Relaxed surfaces of PbSnS2 (R-3m)

Miller indices refer to the conventional cell with roughly a = 4.2 Å, c = 20.4 Å. A slab's termination, or an adsorbate's site, needn't be the most stable one. Unless it was free, the lattice is the bulk crystal's, which may come from another functional.

A (10-17) slab (14 Pb, 28 S and 14 Sn atoms), relaxed in r2SCAN:
56
Lattice="8.3365 0 0 -2.0841 10.8317 0 0 0 30.3076" pbc="T T F"
Sn -0.214 6.257 7.326
S 1.749 4.648 7.733
S 6.307 4.456 7.825
Pb -0.067 2.507 8.025
Pb 4.075 2.377 8.15
S 2.159 0.339 9.028
S 5.997 0.481 8.959
Sn 6.103 9.035 9.331
Sn 2.035 9.444 9.459
S -0.258 7.226 9.783
S 4.225 7.144 9.968
Pb 2.07 5.235 10.375
Pb 6.114 5.167 10.496
S 0.013 2.926 10.687
S 3.949 3.166 10.675
Sn 1.971 1.262 11.439
Sn 6.334 1.178 11.456
S 6.105 9.993 11.786
S 2.111 9.904 12.106
Pb 4.13 7.965 12.727
Pb -0.032 7.978 12.847
S 1.955 6.107 13.665
S 6.335 5.951 13.757
Sn 4.197 3.84 14.136
Sn -0.066 4.086 14.127
S 6.119 2.087 14.739
S 2.232 1.958 14.855
Pb 2.094 10.818 14.988
Pb 8.327 0.014 15.32
S -0.148 8.874 15.453
S 4.302 8.745 15.569
Sn 2.151 6.746 16.18
Sn 6.224 6.991 16.171
S 0.129 4.725 16.643
S 4.086 4.881 16.551
Pb 2.116 2.853 17.461
Pb 6.29 2.867 17.581
S -0.027 0.928 18.201
S 4.315 0.839 18.522
Sn 0.113 9.57 18.869
Sn 4.087 9.654 18.852
S 6.472 7.665 19.632
S 2.071 7.906 19.62
Pb 4.307 5.665 19.812
Pb 0.014 5.596 19.933
S 6.196 3.688 20.339
S 2.342 3.606 20.525
Sn 0.05 1.387 20.849
Sn 4.318 1.796 20.976
S 4.423 10.351 21.349
S -0.075 10.492 21.279
Pb 6.345 8.455 22.158
Pb 2.151 8.324 22.282
S 4.113 6.376 22.483
S 0.335 6.183 22.574
Sn 2.298 4.575 22.981

A (10-17) slab (7 Pb, 14 S and 7 Sn atoms), relaxed in r2SCAN with the first 12 atoms held:
28
Lattice="4.1682 0 0 -2.0841 10.8317 0 0 0 29.6953" pbc="T T F"
Pb 0 5.614 11.749
S 2.084 3.572 12.362
Sn 0 1.602 12.884
S 0 10.464 13.407
Pb 2.084 8.421 14.019
S 0 6.379 14.631
Sn 2.084 4.409 15.154
S 0 2.439 15.676
Pb 2.084 0.396 16.289
S 2.084 9.186 16.901
Sn 0 7.216 17.423
S 2.084 5.246 17.946
Pb 2.084 10.817 7.328
S 0 9.14 7.765
Sn 2.084 6.636 8.303
S 0 4.948 8.819
Pb 2.084 2.862 9.625
S 0 0.822 9.927
Sn 0 9.574 10.522
S 2.084 7.608 10.732
Pb 0 3.068 18.747
S 2.084 1.128 19.26
Sn 2.084 9.767 19.804
S 0 7.988 20.003
Pb 2.084 5.763 20.794
S 0 3.978 21.267
Sn 2.084 1.438 21.964
S 2.084 10.607 22.223

A (10-14) slab (5 Pb, 10 S and 5 Sn atoms), relaxed in r2SCAN:
20
Lattice="4.1682 0 0 0 8.3395 0 0 0 26.2784" pbc="T T F"
Pb 2.084 1.925 7.307
S 0 4.268 7.317
Sn 2.084 6.046 7.296
S 0 0.022 7.429
S 2.084 6.276 9.986
S 2.084 2.03 10.1
Pb 0 4.101 10.148
Sn 0 8.278 10.057
Sn 2.084 2.086 13.139
S 0 4.126 13.116
Pb 2.084 6.256 13.139
S 0 0.047 13.162
Pb 0 0.072 16.131
S 2.084 2.143 16.178
Sn 0 4.234 16.222
S 2.084 6.236 16.293
S 0 4.151 18.849
Pb 2.084 2.248 18.972
Sn 2.084 6.466 18.983
S 0 8.244 18.962

A (0001) slab (4 Pb, 8 S and 4 Sn atoms), relaxed in r2SCAN:
16
Lattice="4.1682 0 0 0 7.2196 0 0 0 28.0409" pbc="T T F"
Sn 0 0.371 7.362
S 2.084 6.42 8.535
S 0 2.35 9.009
Pb 0 4.899 10.515
Pb 2.084 1.342 10.573
S 2.084 3.881 12.074
S 0 7.089 12.551
Sn 2.084 6.022 13.923
Sn 0 2.401 14.118
S 2.084 1.334 15.49
S 0 4.542 15.967
Pb 2.084 3.524 17.526
Pb 0 7.081 17.468
S 2.084 6.073 19.032
S 0 2.003 19.506
Sn 2.084 0.832 20.679

A (21-34) slab (8 Pb, 16 S and 8 Sn atoms), relaxed in r2SCAN with the first 16 atoms held:
32
Lattice="7.2231 0 0 2.4054 10.7626 0 0 0 23.6769" pbc="T T F"
S 2.462 4.293 9.846
Sn 3.612 1.614 9.861
Pb 8.426 6.996 9.861
S 7.167 9.698 9.876
Pb 0 0 11.179
S 5.964 2.703 11.194
Sn 4.814 5.381 11.179
S 3.664 8.06 11.164
S 2.462 1.064 12.483
Pb 1.203 3.767 12.498
S 7.167 6.47 12.512
Sn 6.017 9.148 12.498
Sn 4.814 2.153 13.816
S 3.664 4.831 13.801
Pb 2.405 7.534 13.816
S 8.37 10.237 13.831
Pb 8.38 10.103 7.428
S 4.686 2.221 7.515
Sn 3.639 4.668 7.489
S 2.389 7.597 7.469
S 0.97 0.44 8.566
Pb 7.048 3.086 8.601
S 5.695 5.84 8.62
Sn 4.562 8.454 8.562
Pb 1.378 0.681 15.076
S 7.456 3.327 15.111
Sn 6.269 6.075 15.115
S 5.136 8.69 15.057
S 3.74 1.546 16.162
Pb 2.451 4.427 16.249
S 8.442 6.933 16.208
Sn 7.192 9.861 16.188

A (01-18) slab (14 Pb, 28 S and 14 Sn atoms), relaxed in r2SCAN:
56
Lattice="8.3365 0 0 0 11.7917 0 0 0 29.1085" pbc="T T F"
Pb 0.446 6.115 7.13
Sn 0.4 0.305 7.167
S 0.292 2.947 7.202
S 0.302 8.9 7.221
S 6.789 0.017 8.802
S 6.803 5.942 8.859
Sn 6.726 9.122 8.909
Pb 6.654 3.156 9.007
Pb 2.316 3.109 9.13
Sn 2.22 9.049 9.053
S 2.135 0.075 9.227
S 2.145 6.013 9.338
S 0.275 8.955 10.829
S 0.296 3.094 10.947
Sn 0.117 6 11.001
Pb 0.171 0.148 11.173
Pb 4.31 0.044 11.328
Sn 4.266 6.051 11.385
S 4.207 2.846 11.626
S 4.15 8.701 11.578
S 2.386 5.752 13.129
S 2.355 11.684 13.167
Sn 2.299 3.049 13.356
Pb 2.189 8.898 13.418
Pb 6.293 8.821 13.526
Sn 6.231 3.019 13.625
S 6.126 5.849 13.722
S 6.155 11.79 13.742
S 4.265 2.961 15.366
S 4.294 8.902 15.386
Sn 4.19 11.733 15.483
Pb 4.128 5.931 15.582
Pb 8.232 5.853 15.69
Sn 8.122 11.702 15.752
S 8.065 3.068 15.941
S 8.034 9 15.98
S 6.213 0.114 17.482
S 6.27 6.051 17.531
Sn 6.154 8.701 17.723
Pb 6.111 2.916 17.78
Pb 1.913 2.812 17.935
Sn 1.967 8.752 18.108
S 1.788 11.657 18.161
S 1.809 5.796 18.279
S 8.276 8.738 19.771
S 8.286 2.885 19.881
Pb 8.105 11.643 19.978
Sn 8.201 5.703 20.056
Pb 3.766 11.595 20.102
Sn 3.694 5.63 20.2
S 3.617 8.81 20.249
S 3.632 2.943 20.307
S 1.792 0.012 21.906
Sn 1.684 2.655 21.941
S 1.782 5.852 21.888
Pb 1.638 8.637 21.978
